Relaxed structures: Pt(111) on YTaO4(−111) (M′-fergusonite structure)

The metal film is strained to fit the substrate, and the learned potential PET-MAD placed it. DFT then relaxed the substrate's upper half and the film's two nearest planes, with the rest of the film rigid.

The substrate's slab alone (24 O, 6 Ta and 6 Y atoms), relaxed in r2SCAN+rVV10:
36
Lattice="6.9272 0 0 3.3222 6.6696 0 0 0 28.4745" pbc="T T F"
O 5.484 6.025 5.5
O 4.481 2.156 5.817
O 9.308 6.428 5.918
O 7.283 2.596 6.27
Y 2.456 1.751 6.638
O 2.725 4.014 6.606
Ta 4.143 5.379 6.612
Y 7.542 4.918 6.705
Ta 5.84 1.455 6.784
O 5.454 4.443 7.593
O 0.782 0.295 7.666
O 4.092 0.344 7.735
O 5.765 1.886 8.756
O 2.425 2.093 8.893
O 7.867 4.472 8.924
O 3.652 4.917 9.601
Ta 4.082 0.858 9.661
Y 5.743 4.022 9.783
Y 0.618 0.554 9.878
Ta 2.275 3.72 10.025
O 6.051 6.323 10.116
O 5.428 0.114 10.74
O 3.928 2.483 10.773
O 7.522 2.693 10.913
O 2.27 4.237 11.939
O 5.572 4.272 12
O 0.898 0.139 12.072
Ta 7.441 3.12 12.888
Y 3.903 2.825 13.032
Ta 5.536 5.868 13.042
Y 9.066 6.333 12.963
O 3.634 0.563 13.063
O 6.001 1.981 13.407
O 7.298 4.819 13.746
O 1.876 2.423 13.852
O 4.201 5.227 14.163

The strained film alone (28 Pt atoms), relaxed in r2SCAN+rVV10:
28
Lattice="6.9272 0 0 3.3222 6.6696 0 0 0 28.4745" pbc="T T F"
Pt 5.483 0.136 16.426
Pt 1.009 1.089 16.426
Pt 3.463 2.042 16.426
Pt 5.917 2.994 16.426
Pt 8.37 3.947 16.426
Pt 3.897 4.9 16.426
Pt 6.351 5.853 16.426
Pt 3.912 0.487 18.694
Pt 6.366 1.44 18.694
Pt 1.893 2.393 18.694
Pt 4.346 3.346 18.694
Pt 6.8 4.299 18.694
Pt 9.254 5.251 18.694
Pt 4.781 6.204 18.694
Pt 2.371 0.825 20.937
Pt 4.825 1.778 20.937
Pt 7.278 2.731 20.937
Pt 2.805 3.683 20.937
Pt 5.259 4.636 20.937
Pt 7.713 5.589 20.937
Pt 10.166 6.542 20.937
Pt 5.353 0.19 23.203
Pt 0.88 1.143 23.203
Pt 3.333 2.095 23.203
Pt 5.787 3.048 23.203
Pt 8.241 4.001 23.203
Pt 3.768 4.954 23.203
Pt 6.221 5.907 23.203
